Relaxed surfaces of GeSe2STe3Cd3Li2 (P1)

Miller indices refer to the conventional cell with roughly a = 7.8 Å, b = 7.6 Å, c = 7.8 Å, alpha = 60.0°, beta = 61.0°, gamma = 59.3°. A slab's termination, or an adsorbate's site, needn't be the most stable one. Unless it was free, the lattice is the bulk crystal's, which may come from another functional.

A (010) slab (6 Cd, 2 Ge, 4 Li, 2 S, 4 Se and 6 Te atoms), relaxed in r2SCAN+rVV10 with the first 10 atoms held:
24
Lattice="7.748 0 0 3.7719 6.8082 0 0 0 24.6766" pbc="T T F"
Ge 0.005 0.004 10.183
Se 5.686 5.581 10.913
Cd 5.188 2.878 11.104
Se 9.651 5.703 11.066
Te 7.94 2.272 11.342
Cd 6.18 6.684 13.334
Te 3.734 2.357 13.45
Li 9.851 4.766 13.42
S 7.551 4.623 14.134
Te 3.786 6.665 14.879
Te 7.849 4.675 7.14
Li 5.954 6.695 7.51
Cd 6.521 2.449 7.907
S 7.605 0.112 7.978
Te 3.854 2.052 8.685
Cd 9.427 3.737 9.27
Li 7.75 6.27 9.598
Cd 5.576 1.556 15.479
Li 3.901 4.262 16.082
Ge 7.651 4.593 16.357
Cd 1.745 1.18 16.544
Se 5.87 3.434 17.302
Se 9.587 3.613 17.266
Te 4.082 0.083 17.492

A (010) slab (12 Cd, 4 Ge, 8 Li, 4 S, 8 Se and 12 Te atoms), relaxed in r2SCAN+rVV10 with the first 14 atoms held:
48
Lattice="7.748 0 0 -0.2043 13.6164 0 0 0 26.784" pbc="T T F"
Te 0.192 2.272 11.342
Te 3.963 9.08 11.342
Cd 6.18 6.684 13.334
Cd 2.204 13.492 13.334
Te 3.734 2.357 13.45
Li 2.103 4.766 13.42
Te 7.506 9.165 13.45
Li 5.874 11.575 13.42
S 7.551 4.623 14.134
S 3.575 11.431 14.134
Te 3.786 6.665 14.879
Te -0.19 13.474 14.879
Cd 5.532 1.463 15.417
Cd 1.556 8.271 15.417
Te 0.12 4.756 7.056
Li 6.081 6.81 7.548
S 0.002 0.069 8.038
Cd 6.917 2.455 8.137
S 3.778 6.75 8.058
Cd 2.514 4.459 8.372
Te 0.113 8.938 8.504
Te 4.094 2.202 8.643
Li 0.212 6.28 9.528
Cd 5.907 10.284 9.745
Li 3.563 13.365 9.677
Ge 0.012 0.016 10.195
Ge 3.893 6.763 10.239
Se 5.882 5.638 10.942
Se 2.074 5.518 11.021
Cd 1.222 9.594 10.977
Se 1.675 12.338 10.989
Se 5.593 12.538 11.028
Cd 5.224 2.968 11.072
Li 3.893 4.071 15.762
Li 7.529 10.889 15.937
Ge 7.54 4.543 16.303
Ge 3.679 11.336 16.32
Cd 1.787 0.968 16.611
Se 1.812 3.55 17.188
Se 5.784 3.396 17.285
Cd 4.928 7.51 17.271
Se 1.811 10.247 17.282
Se 5.503 10.168 17.275
Te 0.015 6.877 17.426
Te 3.944 13.601 17.559
Cd 2.286 5.703 18.662
Li 3.58 9.568 18.981
Te 4.17 7.053 19.929

A (001) slab (6 Cd, 2 Ge, 4 Li, 2 S, 4 Se and 6 Te atoms), relaxed in r2SCAN+rVV10 with the first 10 atoms held:
24
Lattice="7.5932 0 0 3.6495 6.6693 0 0 0 25.0148" pbc="T T F"
Te 7.387 4.275 10.626
Cd 2.708 0.194 11.115
Cd 2.627 4.257 11.255
Te 7.51 0.232 11.425
Se 3.909 0.325 13.59
Li 7.411 2.069 13.68
Se 9.489 3.53 13.758
S 5.62 3.682 13.788
Li 9.841 5.99 13.872
Ge 3.889 2.532 14.499
Se 7.585 2.46 7.106
Se 5.635 5.709 7.315
S 9.379 5.7 7.467
Li 3.675 4.345 7.725
Li 2.102 1.393 7.791
Ge 7.538 4.625 8.032
Cd 6.331 1.036 8.916
Te 3.843 2.308 9.696
Cd 6.149 5.673 15.382
Te 7.617 0.298 15.987
Cd 9.797 4.681 16.643
Cd 6.428 2.567 17.028
Te 3.635 2.288 17.098
Te 7.349 4.983 17.838

A (110) slab (6 Cd, 2 Ge, 4 Li, 2 S, 4 Se and 6 Te atoms), relaxed in r2SCAN+rVV10 with the first 9 atoms held:
24
Lattice="7.6025 0 0 0.0692 7.7829 0 0 0 25.4311" pbc="T T F"
S 2.195 4.022 10.678
Se 5.961 4.122 10.881
Cd 6.653 6.721 11.475
Te 4.233 0.286 12.255
Li 2.751 2.777 12.668
Li 5.747 2.477 12.763
Se 0.471 2.074 13.546
Te 0.826 5.902 13.517
Te 4.314 4.08 14.747
Li 5.782 7.458 7.829
Te 3.977 1.849 7.878
Se 3.986 5.724 7.979
Te 0.398 7.759 9.28
Ge 4.036 3.876 9.402
Cd 3.186 7.577 9.683
Cd 0.301 2.572 10.005
Ge 0.396 0.189 14.946
Cd 4.298 6.914 14.866
Cd 7.096 4.015 15.312
S 6.224 0.12 16.237
Se 2.289 0.234 16.437
Cd 2.506 2.949 16.503
Li 0.338 6.666 17.589
Te 0.417 3.959 17.9

A (011) slab (6 Cd, 2 Ge, 4 Li, 2 S, 4 Se and 6 Te atoms), relaxed in r2SCAN+rVV10 with the first 10 atoms held:
24
Lattice="7.6638 0 0 0.094 7.7475 0 0 0 25.1678" pbc="T T F"
Cd 6.546 1.489 10.93
Cd 1.557 6.081 10.902
Te 0.139 3.867 11.868
Li 5.519 5.579 12.519
Cd 2.496 2.53 12.649
S 5.939 0.125 13.061
Te 2.386 7.528 13.277
Ge 0.103 7.742 14.403
Li 7.004 3.816 14.458
Te 4.083 3.965 14.469
Te 5.681 3.555 7.198
S 1.926 3.623 7.96
Cd 7.573 5.033 8.457
Ge 3.852 3.938 8.897
Te 0.277 0.007 8.994
Li 3.085 0.264 8.95
Se 4.144 5.895 10.221
Se 3.998 2.071 10.463
Cd 4.84 1.525 15.727
Se 7.569 1.859 15.866
Cd 2.747 5.928 15.857
Se 7.69 5.89 15.901
Li 0.902 0.151 17.407
Te 3.758 7.729 17.649
